Relaxed structures from a DFT study of CNH adsorbed on Ru(10-11)

They can include metastable forms and reference structures, such as a clean host or a free molecule. Learned potentials proposed many of the starting structures, and made any amorphous part.

A slab (CHNRu56), relaxed in rev-vdW-DF2 with the first 28 atoms held:
59
Lattice="9.7555 0 0 -4.8777 9.4871 0 0 0 22.5" pbc="T T F"
Ru 3.493 0 6
Ru 8.371 1.355 6
Ru 3.493 2.711 6
Ru -1.385 4.066 6
Ru 3.493 5.421 6
Ru -1.385 6.777 6
Ru 3.493 8.132 6
Ru 0.866 0 6.343
Ru 5.743 1.355 6.343
Ru 0.866 2.711 6.343
Ru 5.744 4.066 6.343
Ru 0.866 5.421 6.343
Ru 5.744 6.777 6.343
Ru 0.866 8.132 6.343
Ru 7.241 0 8.058
Ru 2.363 1.355 8.058
Ru 7.241 2.711 8.058
Ru 2.363 4.066 8.058
Ru -2.515 5.421 8.058
Ru 2.363 6.777 8.058
Ru -2.515 8.132 8.058
Ru 4.614 0 8.401
Ru -0.264 1.355 8.401
Ru 4.614 2.711 8.401
Ru -0.264 4.066 8.401
Ru 4.614 5.421 8.401
Ru -0.264 6.777 8.401
Ru 4.614 8.132 8.401
Ru 1.235 0.003 10.126
Ru 6.101 1.377 10.142
Ru 6.094 4.069 10.109
Ru 1.233 2.714 10.161
Ru 1.221 5.424 10.157
Ru 6.096 6.778 10.153
Ru 1.217 8.145 10.159
Ru 8.351 0.014 10.489
Ru 3.474 1.359 10.48
Ru 8.344 2.72 10.464
Ru 3.471 4.078 10.478
Ru -1.404 5.423 10.501
Ru 3.46 6.785 10.48
Ru -1.401 8.13 10.486
Ru 5.011 0.022 12.147
Ru 5.033 2.721 12.13
Ru 5.027 5.421 12.136
Ru 0.143 6.804 12.146
Ru 5.009 8.13 12.133
Ru 0.154 1.353 12.205
Ru 0.122 4.094 12.202
Ru 2.335 0.006 12.425
Ru 2.406 2.731 12.441
Ru 2.368 5.434 12.433
Ru -2.543 6.808 12.426
Ru 2.342 8.13 12.43
Ru 7.243 1.299 12.503
Ru 7.201 4.127 12.542
C -1.104 2.482 13.337
N -1.033 3.7 13.925
H -0.898 3.875 14.923

A slab (CHNRu56), relaxed in rev-vdW-DF2 with the first 28 atoms held:
59
Lattice="9.7555 0 0 -4.8777 9.4871 0 0 0 22.5" pbc="T T F"
Ru 3.493 0 6
Ru 8.371 1.355 6
Ru 3.493 2.711 6
Ru -1.385 4.066 6
Ru 3.493 5.421 6
Ru -1.385 6.777 6
Ru 3.493 8.132 6
Ru 0.866 0 6.343
Ru 5.743 1.355 6.343
Ru 0.866 2.711 6.343
Ru 5.744 4.066 6.343
Ru 0.866 5.421 6.343
Ru 5.744 6.777 6.343
Ru 0.866 8.132 6.343
Ru 7.241 0 8.058
Ru 2.363 1.355 8.058
Ru 7.241 2.711 8.058
Ru 2.363 4.066 8.058
Ru -2.515 5.421 8.058
Ru 2.363 6.777 8.058
Ru -2.515 8.132 8.058
Ru 4.614 0 8.401
Ru -0.264 1.355 8.401
Ru 4.614 2.711 8.401
Ru -0.264 4.066 8.401
Ru 4.614 5.421 8.401
Ru -0.264 6.777 8.401
Ru 4.614 8.132 8.401
Ru 1.218 0.008 10.109
Ru 1.224 2.704 10.143
Ru 6.112 4.075 10.126
Ru 6.111 1.365 10.159
Ru 1.216 5.423 10.158
Ru 6.097 6.791 10.153
Ru 1.223 8.141 10.157
Ru 8.35 0 10.476
Ru 3.466 1.356 10.463
Ru 8.353 2.716 10.482
Ru 3.476 4.06 10.49
Ru -1.405 5.433 10.484
Ru 3.463 6.778 10.481
Ru -1.405 8.137 10.495
Ru 0.154 1.35 12.131
Ru 0.131 4.055 12.147
Ru 5.006 5.433 12.133
Ru 0.146 6.762 12.143
Ru 5.027 8.143 12.135
Ru 5.028 2.727 12.207
Ru 0.127 9.468 12.203
Ru 7.281 1.348 12.44
Ru 7.212 4.072 12.424
Ru 2.339 5.434 12.427
Ru -2.54 6.754 12.427
Ru 2.372 8.127 12.435
Ru 2.36 2.78 12.497
Ru -2.551 9.439 12.54
C 3.776 1.576 13.323
N 3.844 0.368 13.928
H 3.979 0.203 14.928

A slab (CHNRu56), relaxed in rev-vdW-DF2 with the first 28 atoms held:
59
Lattice="9.7555 0 0 -4.8777 9.4871 0 0 0 22.5" pbc="T T F"
Ru 3.493 0 6
Ru 8.371 1.355 6
Ru 3.493 2.711 6
Ru -1.385 4.066 6
Ru 3.493 5.421 6
Ru -1.385 6.777 6
Ru 3.493 8.132 6
Ru 0.866 0 6.343
Ru 5.743 1.355 6.343
Ru 0.866 2.711 6.343
Ru 5.744 4.066 6.343
Ru 0.866 5.421 6.343
Ru 5.744 6.777 6.343
Ru 0.866 8.132 6.343
Ru 7.241 0 8.058
Ru 2.363 1.355 8.058
Ru 7.241 2.711 8.058
Ru 2.363 4.066 8.058
Ru -2.515 5.421 8.058
Ru 2.363 6.777 8.058
Ru -2.515 8.132 8.058
Ru 4.614 0 8.401
Ru -0.264 1.355 8.401
Ru 4.614 2.711 8.401
Ru -0.264 4.066 8.401
Ru 4.614 5.421 8.401
Ru -0.264 6.777 8.401
Ru 4.614 8.132 8.401
Ru 6.114 1.358 10.131
Ru 6.111 6.787 10.132
Ru 1.219 0.009 10.154
Ru 1.232 2.71 10.158
Ru 6.102 4.071 10.159
Ru 1.232 5.432 10.16
Ru 1.217 8.132 10.152
Ru 3.487 1.366 10.489
Ru -1.395 2.712 10.474
Ru 3.462 4.069 10.459
Ru -1.395 5.43 10.474
Ru 3.488 6.774 10.489
Ru -1.409 8.15 10.48
Ru 3.469 9.479 10.481
Ru 5.008 -0.001 12.144
Ru 0.11 1.356 12.142
Ru 0.092 4.071 12.138
Ru 0.105 6.785 12.144
Ru 5.003 8.147 12.143
Ru 5.045 2.73 12.209
Ru 5.043 5.41 12.21
Ru 2.332 0.004 12.424
Ru 7.222 1.347 12.43
Ru 7.281 4.07 12.433
Ru -2.536 6.795 12.428
Ru 2.33 8.131 12.42
Ru 2.33 2.657 12.495
Ru 2.329 5.487 12.497
C 3.913 4.065 13.278
N 2.773 4.071 14.003
H 2.707 4.069 15.024

A slab (CHNRu56), relaxed in rev-vdW-DF2 with the first 28 atoms held:
59
Lattice="9.7555 0 0 -4.8777 9.4871 0 0 0 22.5" pbc="T T F"
Ru 3.493 0 6
Ru 8.371 1.355 6
Ru 3.493 2.711 6
Ru -1.385 4.066 6
Ru 3.493 5.421 6
Ru -1.385 6.777 6
Ru 3.493 8.132 6
Ru 0.866 0 6.343
Ru 5.743 1.355 6.343
Ru 0.866 2.711 6.343
Ru 5.744 4.066 6.343
Ru 0.866 5.421 6.343
Ru 5.744 6.777 6.343
Ru 0.866 8.132 6.343
Ru 7.241 0 8.058
Ru 2.363 1.355 8.058
Ru 7.241 2.711 8.058
Ru 2.363 4.066 8.058
Ru -2.515 5.421 8.058
Ru 2.363 6.777 8.058
Ru -2.515 8.132 8.058
Ru 4.614 0 8.401
Ru -0.264 1.355 8.401
Ru 4.614 2.711 8.401
Ru -0.264 4.066 8.401
Ru 4.614 5.421 8.401
Ru -0.264 6.777 8.401
Ru 4.614 8.132 8.401
Ru 6.094 1.364 10.129
Ru 6.095 4.068 10.129
Ru 1.222 0.009 10.152
Ru 1.234 2.716 10.153
Ru 1.219 5.427 10.156
Ru 6.082 6.782 10.152
Ru 1.206 8.14 10.154
Ru 8.358 0.014 10.491
Ru 3.47 1.352 10.477
Ru 8.341 2.716 10.456
Ru 3.47 4.077 10.478
Ru -1.397 5.416 10.494
Ru 3.462 6.788 10.487
Ru -1.416 8.129 10.487
Ru 4.993 0.007 12.145
Ru 4.991 2.715 12.132
Ru 4.99 5.428 12.145
Ru 0.13 6.785 12.146
Ru 5.009 8.139 12.144
Ru 0.165 1.365 12.207
Ru 0.162 4.069 12.206
Ru 2.424 2.719 12.444
Ru 2.37 5.46 12.44
Ru -2.548 6.77 12.419
Ru 2.331 8.144 12.422
Ru -2.507 9.458 12.442
Ru 7.207 1.321 12.474
Ru 7.204 4.106 12.47
C -1.272 2.709 13.269
N -0.067 2.72 13.872
H 0.099 2.72 14.882

A slab (CHNRu56), relaxed in rev-vdW-DF2 with the first 28 atoms held:
59
Lattice="9.7555 0 0 -4.8777 9.4871 0 0 0 22.5" pbc="T T F"
Ru 3.493 0 6
Ru 8.371 1.355 6
Ru 3.493 2.711 6
Ru -1.385 4.066 6
Ru 3.493 5.421 6
Ru -1.385 6.777 6
Ru 3.493 8.132 6
Ru 0.866 0 6.343
Ru 5.743 1.355 6.343
Ru 0.866 2.711 6.343
Ru 5.744 4.066 6.343
Ru 0.866 5.421 6.343
Ru 5.744 6.777 6.343
Ru 0.866 8.132 6.343
Ru 7.241 0 8.058
Ru 2.363 1.355 8.058
Ru 7.241 2.711 8.058
Ru 2.363 4.066 8.058
Ru -2.515 5.421 8.058
Ru 2.363 6.777 8.058
Ru -2.515 8.132 8.058
Ru 4.614 0 8.401
Ru -0.264 1.355 8.401
Ru 4.614 2.711 8.401
Ru -0.264 4.066 8.401
Ru 4.614 5.421 8.401
Ru -0.264 6.777 8.401
Ru 4.614 8.132 8.401
Ru 1.233 0.01 10.133
Ru 6.113 4.07 10.132
Ru 6.093 1.356 10.152
Ru 1.218 2.721 10.154
Ru 1.233 5.421 10.158
Ru 6.102 6.783 10.158
Ru 1.233 8.143 10.161
Ru 3.469 1.375 10.481
Ru 8.346 2.703 10.482
Ru 3.487 4.076 10.489
Ru -1.394 5.424 10.475
Ru 3.463 6.78 10.459
Ru -1.393 8.141 10.475
Ru 3.489 9.486 10.49
Ru 4.981 0.01 12.146
Ru 0.126 1.372 12.144
Ru 5.009 2.711 12.144
Ru 0.109 4.067 12.142
Ru 0.094 6.783 12.139
Ru 5.048 5.442 12.209
Ru 5.048 8.122 12.21
Ru 2.342 0.022 12.43
Ru 7.207 1.354 12.42
Ru 2.332 2.716 12.425
Ru 7.222 4.058 12.43
Ru -2.474 6.782 12.432
Ru 2.333 5.371 12.495
Ru 2.334 8.195 12.497
C 3.896 6.779 13.271
N 2.768 6.781 14.013
H 2.711 6.785 15.036
